Relaxed crystal structures

Ti2Ge3Si (C2), relaxed in r2SCAN:
{"group": "C2", "cell": {"a": 4.966, "b": 8.526, "c": 5.008, "beta": 119.65}, "sites": [["Ti", "2a", 0, 0.003, 0], ["Ti", "2b", 0, 0.7539, 0.5], ["Si", "2a", 0, 0.3375, 0], ["Ge", "2a", 0, 0.6705, 0], ["Ge", "2b", 0, 0.085, 0.5], ["Ge", "2b", 0, 0.417, 0.5]]}

Ti2GaGe3 (Pmma), relaxed in r2SCAN:
{"group": "Pmma", "cell": {"a": 3.67, "b": 3.662, "c": 14.184}, "sites": [["Ti", "2e", 0.25, 0, 0.1004], ["Ti", "2f", 0.25, 0.5, 0.6014], ["Ge", "2e", 0.25, 0, 0.4355], ["Ge", "2e", 0.25, 0, 0.7511], ["Ge", "2f", 0.25, 0.5, 0.9355], ["Ga", "2f", 0.25, 0.5, 0.2509]]}

Ti8Ga4Ge12H (Cm), no spin, relaxed in r2SCAN:
{"group": "Cm", "cell": {"a": 7.331, "b": 7.322, "c": 14.376, "beta": 89.96}, "sites": [["Ti", "2a", 0, 0, 0.1004], ["Ti", "2a", 0.4995, 0, 0.101], ["Ti", "4b", -0.0007, 0.2479, 0.8948], ["Ti", "2a", 0.2515, 0, 0.5978], ["Ti", "2a", 0.7457, 0, 0.5972], ["Ti", "4b", 0.2493, 0.25, 0.3952], ["Ge", "2a", -0.0007, 0, 0.4313], ["Ge", "2a", 0.4992, 0, 0.431], ["Ge", "4b", -0.0013, 0.2497, 0.5579], ["Ge", "2a", -0.0015, 0, 0.7318], ["Ge", "2a", 0.4981, 0, 0.7461], ["Ge", "4b", -0.0009, 0.2497, 0.2484], ["Ge", "2a", 0.2574, 0, 0.9418], ["Ge", "2a", 0.7432, 0, 0.9394], ["Ge", "4b", 0.2495, 0.2508, 0.0663], ["Ga", "2a", 0.2493, 0, 0.2488], ["Ga", "2a", 0.7488, 0, 0.2488], ["Ga", "4b", 0.2492, 0.251, 0.7457], ["H", "2a", 0.027, 0, 0.8521]]}

Ti2Ge3As (Amm2), relaxed in r2SCAN:
{"group": "Amm2", "cell": {"a": 3.642, "b": 3.675, "c": 14.746}, "sites": [["Ti", "2a", 0, 0, 0.112], ["Ti", "2b", 0.5, 0, 0.8921], ["As", "2a", 0, 0, 0.4445], ["Ge", "2b", 0.5, 0, 0.5758], ["Ge", "2a", 0, 0, 0.7531], ["Ge", "2b", 0.5, 0, 0.2535]]}

Ti2Ge3As (Cmcm), relaxed in r2SCAN:
{"group": "Cmcm", "cell": {"a": 3.6, "b": 30.179, "c": 3.614}, "sites": [["Ti", "4c", 0, 0.0506, 0.25], ["Ti", "4c", 0, 0.3106, 0.25], ["Ge", "4c", 0, 0.4704, 0.25], ["Ge", "4c", 0, 0.6206, 0.25], ["Ge", "4c", 0, 0.879, 0.25], ["As", "4c", 0, 0.2197, 0.25]]}

Ti2BiSb3 (Fmm2), relaxed in r2SCAN:
{"group": "Fmm2", "cell": {"a": 5.822, "b": 9.657, "c": 9.528}, "sites": [["Ti", "8b", 0.25, 0.25, 0.253], ["Bi", "4a", 0, 0, 0.1533], ["Sb", "4a", 0, 0, 0.8445], ["Sb", "8c", 0, 0.3482, 0.0024]]}
